Relaxed structures: Cmce CoGe2(111) on Fm-3m Cu(110)

1 cell of CoGe2(111) on 5 of Cu(110), with [1-10] along [1-11]; the film is strained by +4.3% and −4.5% in the plane and +0.6% along its normal. The learned potential PET-MAD placed the film on the substrate, for up to three pairs of terminations. DFT then relaxed up to 6 Å on each side of the interface, with the rest of the substrate held and the rest of the film rigid, and the same atoms of each slab alone.

The interface (16 Co, 50 Cu and 32 Ge atoms), relaxed in r2SCAN+rVV10:
98
Lattice="-5.0479 3.5694 0 -2.5239 -7.1388 0 0 0 40.32" pbc="T T F"
Cu -3.782 -5.356 6.777
Cu -6.306 -1.787 6.777
Cu -3.782 -1.787 6.777
Cu -1.258 -1.787 6.777
Cu -3.782 1.783 6.777
Cu -7.568 -3.571 7.912
Cu -5.044 -3.571 7.912
Cu -2.52 -3.571 7.912
Cu -5.044 -0.002 7.912
Cu -2.52 -0.002 7.912
Cu -3.781 -5.354 9.21
Cu -6.305 -1.784 9.21
Cu -3.781 -1.784 9.21
Cu -1.257 -1.784 9.21
Cu -3.781 1.785 9.21
Cu -5.047 -3.57 10.445
Cu -2.523 -3.57 10.445
Cu -5.046 0 10.445
Cu -2.523 0 10.445
Cu -5.046 3.569 10.445
Cu -3.786 -5.354 11.683
Cu -6.31 -1.785 11.683
Cu -3.786 -1.785 11.683
Cu -1.262 -1.785 11.683
Cu -3.786 1.785 11.683
Cu -5.054 -3.57 12.947
Cu -2.531 -3.556 12.939
Cu -0.004 -0.004 12.937
Cu -5.05 -0.004 12.951
Cu -2.518 -0.017 12.953
Cu -3.792 -5.347 14.192
Cu -6.329 -1.77 14.178
Cu -3.797 -1.78 14.205
Cu -1.254 -1.804 14.227
Cu -3.78 1.767 14.188
Cu -5.072 -3.532 15.438
Cu -0.021 0.001 15.414
Cu -2.528 -3.555 15.453
Cu -5.055 -0.025 15.493
Cu -2.512 -0.033 15.474
Cu -3.817 1.768 16.633
Cu -3.861 -5.299 16.668
Cu -6.33 -1.765 16.678
Cu -3.779 -1.789 16.735
Cu -1.257 -1.841 16.819
Cu -2.62 -7.025 17.827
Cu -2.59 -3.606 17.942
Cu -5.141 -3.562 17.968
Cu -2.562 0.079 18.008
Cu -5.1 -0.656 18.511
Ge -4.539 1.633 18.939
Ge -3.982 -5.155 19.55
Ge -2.849 -1.651 19.655
Ge -6.345 -2.414 19.815
Co -0.865 -0.244 20.145
Co -2.057 -3.798 20.277
Co -6.02 -4.539 20.876
Co -4.781 -1.004 21.041
Ge -5.555 1.235 21.315
Ge -4.064 -3.23 21.547
Ge -2.8 0.381 21.524
Ge -2.611 -6.938 22.412
Ge -1.791 -4.64 22.483
Ge -5.397 -4.729 23.369
Ge -4.129 -1.183 23.368
Ge -1.362 -2.045 23.654
Co -3.405 -3.395 23.876
Co -2.15 0.183 23.869
Co -6.114 -0.561 24.734
Co -4.848 3.011 24.741
Ge -3.138 -5.471 25.002
Ge -5.416 -2.773 25.259
Ge -4.147 0.767 25.251
Ge -2.726 -2.917 26.179
Ge -1.874 -0.618 26.18
Ge -5.504 -0.736 27.109
Ge -4.236 2.804 27.101
Ge -3.985 -5.209 27.352
Co -4.805 -2.979 27.615
Co -3.538 0.593 27.625
Co -1.189 -0.165 28.431
Co -2.454 -3.714 28.465
Ge -3.254 -1.48 28.804
Ge -6.774 -2.376 28.93
Ge -5.525 1.205 28.981
Ge -4.446 -3.769 29.929
Ge -2.799 1.06 29.88
Ge -1.796 -3.946 30.842
Ge -0.48 -0.303 30.793
Co -6.068 -2.591 31.197
Ge -4.095 -1.184 31.265
Co -4.895 1.017 31.285
Co -2.383 0.324 32.054
Co -3.775 -3.34 32.188
Ge -1.832 -1.922 32.569
Ge -2.95 -5.523 32.717
Ge -3.487 2.274 32.678
Ge -5.67 -2.681 33.61

The strained slab of Cmce CoGe2(111) alone (16 Co and 32 Ge atoms), relaxed in r2SCAN+rVV10:
48
Lattice="-5.0479 3.5694 0 -2.5239 -7.1388 0 0 0 28" pbc="T T F"
Ge -3.977 2.636 6.5
Ge -4.121 -5.189 7.436
Ge -6.174 -2.284 7.481
Ge -2.776 -1.623 7.615
Co -0.821 -0.227 7.982
Co -2.177 -3.867 8.107
Co -6.091 -4.503 8.927
Co -4.759 -1.002 8.867
Ge -5.527 1.203 8.941
Ge -4.114 -3.245 9.346
Ge -2.823 0.407 9.324
Ge -2.663 -6.928 10.24
Ge -1.788 -4.622 10.281
Ge -5.386 -4.75 11.237
Ge -4.108 -1.191 11.193
Ge -1.337 -2.078 11.385
Co -3.4 -3.398 11.712
Co -2.134 0.155 11.694
Co -6.114 -0.587 12.553
Co -4.847 2.985 12.56
Ge -3.138 -5.497 12.821
Ge -5.416 -2.799 13.079
Ge -4.147 0.741 13.07
Ge -2.725 -2.943 13.998
Ge -1.873 -0.644 13.999
Ge -5.503 -0.762 14.928
Ge -4.235 2.778 14.92
Ge -3.984 -5.235 15.171
Co -4.805 -3.005 15.434
Co -3.538 0.567 15.444
Co -2.454 -3.74 16.284
Co -1.188 -0.191 16.251
Ge -3.253 -1.506 16.623
Ge -6.774 -2.402 16.749
Ge -5.525 1.179 16.8
Ge -4.446 -3.795 17.748
Ge -2.798 1.034 17.699
Ge -0.48 -0.329 18.612
Ge -1.795 -3.972 18.661
Co -6.068 -2.618 19.016
Ge -4.095 -1.21 19.084
Co -4.894 0.991 19.105
Co -2.382 0.298 19.873
Co -3.775 -3.366 20.007
Ge -1.832 -1.948 20.388
Ge -2.95 -5.549 20.536
Ge -3.486 2.248 20.497
Ge -5.67 -2.707 21.429

The interface (16 Co, 50 Cu and 32 Ge atoms), relaxed in r2SCAN+rVV10:
98
Lattice="-5.0479 3.5694 0 -2.5239 -7.1388 0 0 0 40.32" pbc="T T F"
Cu -3.782 -5.356 6.887
Cu -6.306 -1.787 6.887
Cu -3.782 -1.787 6.887
Cu -1.258 -1.787 6.887
Cu -3.782 1.783 6.887
Cu -7.568 -3.571 8.023
Cu -5.044 -3.571 8.023
Cu -2.52 -3.571 8.023
Cu -5.044 -0.002 8.023
Cu -2.52 -0.002 8.023
Cu -3.781 -5.354 9.32
Cu -6.305 -1.784 9.32
Cu -3.781 -1.784 9.32
Cu -1.257 -1.784 9.32
Cu -3.781 1.785 9.32
Cu -5.047 -3.57 10.555
Cu -2.523 -3.57 10.555
Cu -5.046 0 10.555
Cu -2.523 0 10.555
Cu -5.046 3.569 10.555
Cu -3.786 -5.354 11.793
Cu -6.31 -1.785 11.793
Cu -3.786 -1.785 11.793
Cu -1.262 -1.785 11.793
Cu -3.786 1.785 11.793
Cu -5.053 -0.001 13.047
Cu -5.045 -3.576 13.053
Cu -2.526 -3.568 13.061
Cu -2.526 -0.005 13.072
Cu -5.047 3.56 13.051
Cu -3.783 -5.369 14.301
Cu -6.307 -1.791 14.294
Cu -3.795 -1.793 14.321
Cu -1.274 -1.784 14.317
Cu -3.783 1.778 14.311
Cu -5.048 0.013 15.53
Cu -5.041 3.548 15.547
Cu -5.045 -3.591 15.563
Cu -2.524 -3.57 15.568
Cu -2.549 -0.024 15.605
Cu -3.824 -5.434 16.789
Cu -6.292 -1.776 16.766
Cu -3.78 -1.805 16.863
Cu -1.255 -1.734 16.861
Cu -3.775 1.751 16.864
Cu -5.006 -3.681 18.037
Cu -2.591 -3.651 18.028
Cu -7.473 -3.405 18.025
Cu -5.109 0.027 17.95
Cu -2.528 -0.132 18.265
Ge -3.771 -2.104 19.577
Ge -6.451 -1.37 19.616
Ge -5.341 2.134 19.634
Ge -2.599 1.466 20.098
Co -5.989 -3.54 20.233
Co -4.506 0.049 20.228
Co -3.431 -4.155 20.704
Co -2.219 -0.731 20.874
Ge -2.857 -6.445 21.419
Ge -1.487 -2.945 21.441
Ge -5.033 -3.127 22.314
Ge -4.213 -0.787 22.369
Ge -2.845 -4.467 23.219
Ge -1.6 -0.903 23.23
Co -7.156 -3.124 23.726
Ge -3.956 1.796 23.732
Co -5.902 0.429 23.755
Co -4.812 -3.908 24.595
Co -3.552 -0.308 24.628
Ge -5.598 -1.653 24.895
Ge -1.559 1.016 25.144
Ge -2.828 -2.524 25.153
Ge -6.857 -3.939 26.073
Ge -5.185 0.901 26.072
Ge -4.171 -4.086 26.995
Ge -2.916 -0.487 27.003
Ge -6.444 -1.391 27.245
Co -3.474 -6.296 27.518
Co -2.217 -2.73 27.508
Co -6.192 -3.477 28.34
Co -4.908 0.113 28.356
Ge -0.65 -1.231 28.653
Ge -4.201 -2.133 28.82
Ge -2.922 1.468 28.85
Ge -2.704 -5.847 29.819
Ge -1.867 -3.534 29.799
Ge -5.532 -3.635 30.733
Ge -4.254 -0.084 30.719
Co -3.513 -2.334 31.083
Ge -1.52 -0.963 31.052
Co -2.223 1.298 31.122
Co -2.429 -6.625 32.108
Co -1.167 -3.069 32.06
Ge -3.186 -4.399 32.443
Ge -5.459 -1.702 32.627
Ge -4.227 1.839 32.639
Ge -2.982 -2.044 33.488
Ge -1.996 0.596 33.485

The strained slab of Cmce CoGe2(111) alone (16 Co and 32 Ge atoms), relaxed in r2SCAN+rVV10:
48
Lattice="-5.0479 3.5694 0 -2.5239 -7.1388 0 0 0 26.88" pbc="T T F"
Ge -6.518 -1.351 6.533
Ge -5.257 2.215 6.569
Ge -3.849 -2.214 6.768
Co -5.861 -3.545 7.028
Co -4.585 -0.004 7.01
Ge -2.679 1.384 7.156
Co -3.462 -4.302 7.658
Co -2.224 -0.774 7.7
Ge -2.781 -6.521 8.283
Ge -1.488 -2.974 8.281
Ge -5.073 -3.163 9.214
Ge -4.238 -0.787 9.22
Ge -2.844 -4.502 10.11
Ge -1.608 -0.932 10.092
Co -7.15 -3.153 10.592
Co -5.901 0.395 10.606
Ge -3.965 1.768 10.634
Co -4.813 -3.933 11.484
Co -3.554 -0.34 11.493
Ge -5.601 -1.679 11.77
Ge -2.832 -2.55 12.028
Ge -1.563 0.99 12.019
Ge -6.861 -3.965 12.948
Ge -5.189 0.875 12.947
Ge -4.175 -4.112 13.87
Ge -2.919 -0.513 13.878
Ge -6.448 -1.416 14.12
Co -3.478 -6.322 14.393
Co -2.221 -2.756 14.383
Co -6.195 -3.503 15.216
Co -4.911 0.087 15.231
Ge -0.654 -1.257 15.528
Ge -4.205 -2.159 15.695
Ge -2.926 1.442 15.725
Ge -2.707 -5.873 16.694
Ge -1.871 -3.56 16.674
Ge -5.535 -3.661 17.609
Ge -4.257 -0.11 17.595
Ge -1.523 -0.989 17.927
Co -3.517 -2.36 17.958
Co -2.226 1.272 17.997
Co -1.17 -3.095 18.936
Co -2.433 -6.651 18.983
Ge -3.189 -4.425 19.318
Ge -5.463 -1.728 19.502
Ge -4.231 1.813 19.514
Ge -2.986 -2.07 20.363
Ge -1.999 0.57 20.36

The interface (16 Co, 50 Cu and 32 Ge atoms), relaxed in r2SCAN+rVV10:
98
Lattice="-5.0479 3.5694 0 -2.5239 -7.1388 0 0 0 40.32" pbc="T T F"
Cu -3.782 -5.356 7.114
Cu -6.306 -1.787 7.114
Cu -3.782 -1.787 7.114
Cu -1.258 -1.787 7.114
Cu -3.782 1.783 7.114
Cu -7.568 -3.571 8.249
Cu -5.044 -3.571 8.249
Cu -2.52 -3.571 8.249
Cu -5.044 -0.002 8.249
Cu -2.52 -0.002 8.249
Cu -3.781 -5.354 9.547
Cu -6.305 -1.784 9.547
Cu -3.781 -1.784 9.547
Cu -1.257 -1.784 9.547
Cu -3.781 1.785 9.547
Cu -5.047 -3.57 10.782
Cu -2.523 -3.57 10.782
Cu -5.046 0 10.782
Cu -2.523 0 10.782
Cu -5.046 3.569 10.782
Cu -3.786 -5.354 12.02
Cu -6.31 -1.785 12.02
Cu -3.786 -1.785 12.02
Cu -1.262 -1.785 12.02
Cu -3.786 1.785 12.02
Cu -2.53 -7.131 13.302
Cu -5.05 -3.567 13.274
Cu -2.522 -3.57 13.29
Cu -5.05 0.003 13.278
Cu -2.527 0.002 13.275
Cu -3.793 -5.343 14.54
Cu -6.314 -1.78 14.532
Cu -3.783 -1.783 14.526
Cu -1.266 -1.786 14.541
Cu -3.795 1.795 14.536
Cu -5.056 -3.562 15.77
Cu -2.537 -3.576 15.829
Cu -5.045 0.008 15.776
Cu -2.52 0.016 15.76
Cu -0.019 0.012 15.83
Cu -6.34 -1.776 17.029
Cu -3.785 -1.784 17.004
Cu -1.281 -1.802 17.044
Cu -3.777 1.838 17.034
Cu -3.784 -5.345 17.086
Cu -2.509 -0.005 18.231
Cu -5.012 -3.436 18.278
Cu -5.108 0.031 18.263
Cu -0.029 0.006 18.402
Cu -2.543 -3.748 18.488
Ge -3.485 1.819 19.485
Ge -3.915 -1.519 19.554
Ge -1.371 -1.996 19.724
Ge -3.227 -5.503 20.27
Ge -5.639 -2.898 20.722
Co -6.275 -0.599 20.748
Co -5.071 2.96 20.944
Co -5.216 -5.017 21.683
Co -4.102 -1.431 21.884
Ge -4.749 0.822 21.973
Ge -3.199 -3.599 22.191
Ge -2.042 -0.126 22.209
Ge -6.909 -3.778 23.182
Ge -6.108 -1.437 23.155
Ge -4.592 -5.16 24.055
Ge -3.339 -1.613 24.13
Ge -5.635 1.098 24.333
Co -2.612 -3.822 24.586
Co -1.385 -0.246 24.618
Co -5.346 -0.981 25.447
Co -4.08 2.591 25.454
Ge -2.37 -5.891 25.715
Ge -4.648 -3.193 25.973
Ge -3.379 0.348 25.964
Ge -1.958 -3.337 26.892
Ge -1.106 -1.038 26.893
Ge -4.736 -1.156 27.823
Ge -3.468 2.384 27.815
Ge -3.217 -5.628 28.065
Co -4.037 -3.399 28.328
Co -2.77 0.174 28.338
Co -1.663 -4.133 29.181
Co -0.418 -0.578 29.157
Ge -2.505 -1.895 29.525
Ge -5.998 -2.8 29.686
Ge -4.74 0.789 29.697
Ge -3.688 -4.174 30.601
Ge -2.025 0.62 30.59
Ge -6.024 -0.776 31.545
Ge -4.806 2.825 31.499
Co -5.346 -3.019 32.027
Ge -3.387 -1.617 32.038
Co -4.073 0.636 32.017
Co -2.936 -3.791 32.794
Co -1.673 -0.132 32.788
Ge -4.969 -5.079 33.078
Ge -2.246 -5.974 33.293
Ge -1.015 -2.355 33.291

The strained slab of Cmce CoGe2(111) alone (16 Co and 32 Ge atoms), relaxed in r2SCAN+rVV10:
48
Lattice="-5.0479 3.5694 0 -2.5239 -7.1388 0 0 0 26.88" pbc="T T F"
Ge -4.304 -0.791 6.514
Ge -3.266 1.965 6.5
Ge -3.331 -5.539 7.39
Ge -2.042 -1.943 7.433
Ge -5.59 -2.845 7.519
Co -6.398 -0.604 7.921
Co -5.117 2.98 7.951
Co -5.304 -4.883 8.917
Co -4.069 -1.403 8.882
Ge -4.739 0.856 8.931
Ge -3.33 -3.594 9.298
Ge -2.081 0.006 9.296
Ge -6.949 -3.705 10.193
Ge -6.111 -1.397 10.176
Ge -4.611 -5.12 11.206
Ge -3.348 -1.578 11.178
Ge -5.625 1.121 11.345
Co -2.611 -3.777 11.662
Co -1.375 -0.224 11.654
Co -5.353 -0.952 12.506
Co -4.086 2.62 12.513
Ge -2.377 -5.862 12.774
Ge -4.655 -3.164 13.032
Ge -3.386 0.377 13.023
Ge -1.964 -3.308 13.951
Ge -1.112 -1.009 13.952
Ge -4.742 -1.127 14.882
Ge -3.474 2.413 14.874
Ge -3.223 -5.6 15.124
Co -4.044 -3.37 15.387
Co -2.777 0.203 15.397
Co -1.67 -4.104 16.24
Co -0.425 -0.549 16.216
Ge -2.512 -1.866 16.584
Ge -6.004 -2.771 16.745
Ge -4.746 0.817 16.756
Ge -2.031 0.648 17.649
Ge -3.695 -4.145 17.66
Ge -6.031 -0.748 18.603
Ge -4.813 2.853 18.558
Co -5.353 -2.99 19.086
Ge -3.394 -1.589 19.097
Co -4.08 0.665 19.076
Co -1.68 -0.103 19.847
Co -2.943 -3.762 19.853
Ge -4.976 -5.05 20.136
Ge -1.022 -2.327 20.35
Ge -2.253 -5.945 20.352
